Relaxed structures: P-62m CaP(10-10) on I-42d CuInS2(110)

2 cells of CaP(10-10) on 2 of CuInS2(110), with [1-210] along [1-10]; the film is strained by +1.9% and −2.7% in the plane and +0.2% along its normal. The learned potential PET-MAD placed the film on the substrate, for up to three pairs of terminations. DFT then relaxed up to 6 Å on each side of the interface, with the rest of the substrate held and the rest of the film rigid, and the same atoms of each slab alone.

The interface (48 Ca, 24 Cu, 24 In, 48 P and 48 S atoms), relaxed in r2SCAN+rVV10:
192
Lattice="4.4591 6.3681 0 -9.0945 6.3681 0 0 0 61.44" pbc="T T F"
S 1.046 3.769 6.734
S -1.272 10.137 6.734
S -1.075 0.843 6.858
S -3.393 7.211 6.858
Cu -0.854 2.984 7.534
In -5.427 5.997 7.467
In 1.35 5.997 7.467
Cu -3.172 9.352 7.534
Cu -4.719 3.312 8.716
Cu 2.058 3.312 8.716
S -2.435 3.916 8.803
S -4.753 10.284 8.803
In -9.027 6.399 8.883
In -2.251 6.399 8.883
S -6.765 7.344 9.023
S 0.012 7.344 9.023
S -5.639 4.064 10.709
S 1.138 4.064 10.709
In -1.183 3.179 10.818
Cu -5.688 6.367 10.818
Cu 1.089 6.367 10.818
In -3.501 9.547 10.818
S -3.504 7.072 10.943
S 3.273 7.072 10.943
S -6.908 7.072 12.655
S -0.131 7.072 12.655
Cu 0 0 12.768
In -4.547 3.184 12.768
In 2.229 3.184 12.768
Cu -2.318 6.368 12.768
S -2.231 4.072 12.88
S -4.549 10.441 12.88
S -1.072 0.888 14.598
S -3.39 7.256 14.598
Cu -1.159 3.184 14.711
In -5.706 6.368 14.711
In 1.071 6.368 14.711
Cu -3.477 9.552 14.711
S 1.028 3.888 14.824
S -1.29 10.256 14.824
S -2.36 3.888 16.542
S -4.678 10.256 16.542
In 0 0 16.655
Cu -4.547 3.184 16.655
Cu 2.23 3.184 16.655
In -2.318 6.368 16.655
S -6.778 7.256 16.768
S -0.001 7.257 16.768
S -5.619 4.072 18.485
S 1.157 4.073 18.485
In -1.159 3.184 18.598
Cu -5.706 6.368 18.598
Cu 1.071 6.368 18.598
In -3.477 9.552 18.598
S -3.519 7.072 18.711
S 3.257 7.072 18.711
S -6.908 7.072 20.429
S -0.131 7.072 20.429
Cu 0 0 20.542
In -4.547 3.184 20.542
In 2.23 3.184 20.542
Cu -2.318 6.368 20.542
S -2.231 4.072 20.655
S -4.549 10.441 20.655
S -1.072 0.888 22.372
S -3.39 7.256 22.372
Cu -1.159 3.184 22.485
In -5.706 6.368 22.485
In 1.071 6.368 22.485
Cu -3.477 9.552 22.485
S 1.028 3.888 22.598
S -1.29 10.256 22.598
S -2.424 3.927 24.28
Cu -6.756 9.36 24.303
S -4.653 10.254 24.287
In -2.321 6.395 24.424
In -0.017 0.017 24.47
Cu -4.618 3.282 24.524
S -0.034 7.35 24.455
S -6.731 7.112 24.653
S 1.201 4.006 25.995
Cu 1.284 6.293 26
In -1.114 3.233 26.259
In -3.481 9.58 26.372
S -5.585 4.039 26.474
S -3.627 7.082 26.472
S 3.31 7.164 26.513
Cu -5.839 6.39 26.749
Cu -2.1 6.004 27.626
S 0.01 6.651 27.887
S -4.798 10.683 28.123
In 0.008 9.057 28.283
S -2.203 3.946 28.512
In 1.705 4.189 28.461
S -6.433 7.081 28.87
Cu -3.36 11.788 29.558
Ca 0.224 1.986 30.351
Ca -0.568 5.866 30.417
Ca -5.161 9.064 30.391
Ca -4.711 5.399 30.471
P 2.239 6.921 30.73
P -0.653 8.945 30.711
P 3.923 5.674 30.915
P -2.538 10.082 30.892
P -2.427 5.314 32.626
Ca -3.042 2.483 32.715
P -0.606 3.983 32.65
P -5.121 7.189 32.735
P -6.969 8.451 32.704
Ca 2.072 4.928 32.812
Ca -2.429 8.178 32.848
Ca -7.548 5.612 32.886
Ca 0.058 2.046 34.741
Ca -4.458 5.221 34.759
P 2.049 6.886 34.932
P -5.181 11.952 34.942
Ca -0.724 5.756 35.04
P -0.588 8.757 34.952
P -2.469 10.066 35.018
Ca -5.26 8.948 35.072
Ca -2.946 2.569 36.993
Ca -7.493 5.753 36.993
P -0.177 3.685 37.13
P -2.837 5.566 37.132
P -4.724 6.869 37.13
P -7.384 8.75 37.132
Ca 2.292 5.216 37.271
Ca -2.255 8.4 37.271
Ca -0.069 1.821 39.336
Ca -4.616 5.005 39.336
Ca -0.848 5.559 39.336
P 1.654 7.167 39.335
P -0.209 8.444 39.335
Ca -5.395 8.744 39.336
P -2.894 10.351 39.335
P -4.756 11.628 39.335
Ca 2.293 5.215 41.4
Ca -2.254 8.399 41.4
P -0.177 3.686 41.538
P -2.837 5.566 41.541
P -4.724 6.87 41.538
P -7.384 8.75 41.541
Ca -2.947 2.568 41.678
Ca -7.494 5.752 41.678
Ca -0.716 5.753 43.611
Ca -5.263 8.937 43.611
P 2.053 6.869 43.748
P -0.607 8.75 43.75
P -2.495 10.053 43.748
P -5.154 11.934 43.75
Ca 0.062 2.032 43.889
Ca -4.485 5.216 43.889
Ca -3.078 2.376 45.954
P -0.576 3.983 45.953
Ca 2.16 5.005 45.953
P -2.438 5.26 45.953
Ca -7.625 5.559 45.954
P -5.123 7.167 45.953
Ca -2.387 8.189 45.953
P -6.986 8.444 45.953
Ca 0.063 2.031 48.018
Ca -4.484 5.215 48.018
P 2.053 6.87 48.156
P -0.607 8.75 48.159
P -2.495 10.054 48.156
P -5.155 11.934 48.159
Ca -0.717 5.752 48.295
Ca -5.264 8.936 48.295
Ca -2.946 2.569 50.229
Ca -7.493 5.753 50.229
P -0.177 3.685 50.366
P -2.837 5.566 50.367
P -4.724 6.869 50.366
P -7.384 8.75 50.367
Ca 2.287 5.204 50.5
Ca -2.261 8.388 50.5
Ca -0.091 1.808 52.505
Ca -4.638 4.992 52.505
Ca -0.873 5.529 52.569
P 1.631 7.143 52.641
P -0.212 8.437 52.644
Ca -5.421 8.713 52.569
P -2.916 10.328 52.641
P -4.759 11.621 52.644
Ca 2.18 5.053 54.522
Ca -2.367 8.237 54.522
P 1.646 2.365 54.691
Ca -2.768 2.818 54.748
P -0.161 3.634 54.7
P -2.902 5.549 54.691
Ca -7.315 6.002 54.748
P -4.708 6.819 54.7

The strained slab of P-62m CaP(10-10) alone (48 Ca and 48 P atoms), relaxed in r2SCAN+rVV10:
96
Lattice="4.4591 6.3681 0 -9.0945 6.3681 0 0 0 38.4" pbc="T T F"
Ca -0.492 5.976 7.112
P 2.098 6.793 7.137
P -0.609 8.689 7.14
Ca -5.039 9.161 7.112
P -2.45 9.977 7.137
P -5.156 11.873 7.14
Ca -0.031 1.796 7.348
Ca -4.578 4.98 7.348
P -0.555 3.93 9.202
P -2.392 5.218 9.202
P -5.102 7.114 9.202
P -6.94 8.402 9.202
Ca -3.075 2.287 9.267
Ca 2.204 4.987 9.323
Ca -7.623 5.471 9.267
Ca -2.344 8.171 9.323
Ca 0.102 1.984 11.326
Ca -4.445 5.168 11.326
P 2.096 6.839 11.512
P -0.567 8.705 11.513
P -2.451 10.023 11.512
P -5.115 11.889 11.513
Ca -0.675 5.715 11.601
Ca -5.222 8.899 11.601
Ca -2.906 2.527 13.539
Ca -7.453 5.711 13.539
P -0.138 3.643 13.676
P -2.797 5.524 13.678
P -4.685 6.827 13.676
P -7.345 8.708 13.678
Ca 2.331 5.174 13.817
Ca -2.216 8.358 13.817
Ca -0.03 1.779 15.881
Ca -4.577 4.963 15.881
Ca -0.809 5.518 15.882
P 1.693 7.125 15.881
P -0.169 8.402 15.881
Ca -5.356 8.702 15.882
P -2.854 10.309 15.881
P -4.717 11.586 15.881
Ca 2.332 5.173 17.946
Ca -2.215 8.357 17.946
P -0.138 3.644 18.084
P -2.798 5.524 18.087
P -4.685 6.828 18.084
P -7.345 8.708 18.087
Ca -2.907 2.526 18.223
Ca -7.455 5.71 18.223
Ca -0.677 5.711 20.157
Ca -5.224 8.895 20.157
P 2.092 6.827 20.294
P -0.568 8.708 20.295
P -2.455 10.011 20.294
P -5.115 11.892 20.295
Ca 0.102 1.99 20.435
Ca -4.446 5.174 20.435
Ca -3.038 2.333 22.499
P -0.537 3.941 22.499
Ca 2.2 4.963 22.499
P -2.399 5.218 22.499
Ca -7.586 5.518 22.499
P -5.084 7.125 22.499
Ca -2.347 8.147 22.499
P -6.946 8.402 22.499
Ca 0.103 1.989 24.564
Ca -4.445 5.173 24.564
P 2.092 6.828 24.702
P -0.568 8.708 24.705
P -2.455 10.012 24.702
P -5.115 11.892 24.705
Ca -0.678 5.71 24.841
Ca -5.225 8.894 24.841
Ca -2.906 2.527 26.775
Ca -7.453 5.711 26.775
P -0.138 3.643 26.911
P -2.797 5.524 26.913
P -4.685 6.827 26.911
P -7.345 8.708 26.913
Ca 2.326 5.162 27.046
Ca -2.221 8.346 27.046
Ca -0.052 1.766 29.051
Ca -4.599 4.95 29.051
Ca -0.834 5.487 29.114
Ca -5.381 8.671 29.114
P 1.671 7.101 29.186
P -0.172 8.395 29.189
P -2.876 10.286 29.186
P -4.72 11.579 29.189
Ca 2.22 5.011 31.067
Ca -2.327 8.195 31.067
P -0.121 3.592 31.245
P -2.862 5.507 31.237
P -4.669 6.777 31.245
P -7.409 8.691 31.237
Ca -2.729 2.776 31.294
Ca -7.276 5.96 31.294
